Relaxed crystal structures

TbCuAs2 (P4/nmm), relaxed in PBE:
{"group": "P4/nmm", "origin": 2, "cell": {"a": 3.921, "c": 9.895}, "sites": [["Tb", "2c", 0.25, 0.25, 0.2626], ["Cu", "2a", 0.75, 0.25, 0], ["As", "2b", 0.75, 0.25, 0.5], ["As", "2c", 0.25, 0.25, 0.8407]]}

SrCu2As2 (I4/mmm), relaxed in PBE:
{"group": "I4/mmm", "cell": {"a": 4.214, "c": 10.94}, "sites": [["Sr", "2a", 0, 0, 0], ["Cu", "4d", 0, 0.5, 0.25], ["As", "4e", 0, 0, 0.3714]]}

K2CuAs (Cmcm), relaxed in PBE:
{"group": "Cmcm", "cell": {"a": 10.148, "b": 7.613, "c": 5.959}, "sites": [["K", "8g", 0.3307, 0.1491, 0.25], ["Cu", "4a", 0, 0, 0], ["As", "4c", 0, 0.2394, 0.25]]}

K4CuAs2 (R-3m), relaxed in PBE:
{"group": "R-3m", "cell": {"a": 5.69, "c": 27.344}, "sites": [["Cu", "3a", 0, 0, 0], ["As", "6c", 0, 0, 0.0832], ["K", "6c", 0, 0, 0.2077], ["K", "6c", 0, 0, 0.3767]]}

Ti5CuAs3 (P63/mcm), relaxed in PBE:
{"group": "P6_3/mcm", "cell": {"a": 7.755, "c": 5.268}, "sites": [["Ti", "4d", "1/3", "2/3", 0], ["Ti", "6g", 0.2781, 0, 0.25], ["As", "6g", 0.6199, 0, 0.25], ["Cu", "2b", 0, 0, 0]]}

Sc5CuAs3 (P63/mcm), relaxed in PBE:
{"group": "P6_3/mcm", "cell": {"a": 8.17, "c": 5.749}, "sites": [["Sc", "4d", "1/3", "2/3", 0], ["Sc", "6g", 0.2735, 0, 0.25], ["As", "6g", 0.6194, 0, 0.25], ["Cu", "2b", 0, 0, 0]]}

Na4CuAs2 (R-3m), relaxed in PBE:
{"group": "R-3m", "cell": {"a": 4.997, "c": 25.531}, "sites": [["Cu", "3a", 0, 0, 0], ["As", "6c", 0, 0, 0.0884], ["Na", "6c", 0, 0, 0.2069], ["Na", "6c", 0, 0, 0.3821]]}

K9Cu2As4 (R-3m), relaxed in PBE:
{"group": "R-3m", "cell": {"a": 5.745, "c": 53.71}, "sites": [["K", "3a", 0, 0, 0], ["K", "6c", 0, 0, 0.0709], ["K", "6c", 0, 0, 0.1475], ["K", "6c", 0, 0, 0.3616], ["K", "6c", 0, 0, 0.4427], ["Cu", "6c", 0, 0, 0.2532], ["As", "6c", 0, 0, 0.2103], ["As", "6c", 0, 0, 0.2961]]}

KCu4As2 (R-3m), relaxed in PBE:
{"group": "R-3m", "cell": {"a": 4.135, "c": 26.195}, "sites": [["K", "3a", 0, 0, 0], ["As", "6c", 0, 0, 0.2409], ["Cu", "6c", 0, 0, 0.1457], ["Cu", "6c", 0, 0, 0.4465]]}

Zr5CuAs3 (P63/mcm), relaxed in PBE:
{"group": "P6_3/mcm", "cell": {"a": 8.236, "c": 5.642}, "sites": [["Zr", "4d", "1/3", "2/3", 0], ["Zr", "6g", 0.273, 0, 0.25], ["As", "6g", 0.6182, 0, 0.25], ["Cu", "2b", 0, 0, 0]]}

BaCu2As2 (I4/mmm), relaxed in PBE:
{"group": "I4/mmm", "cell": {"a": 4.281, "c": 11.427}, "sites": [["Ba", "2a", 0, 0, 0], ["Cu", "4d", 0, 0.5, 0.25], ["As", "4e", 0, 0, 0.3615]]}
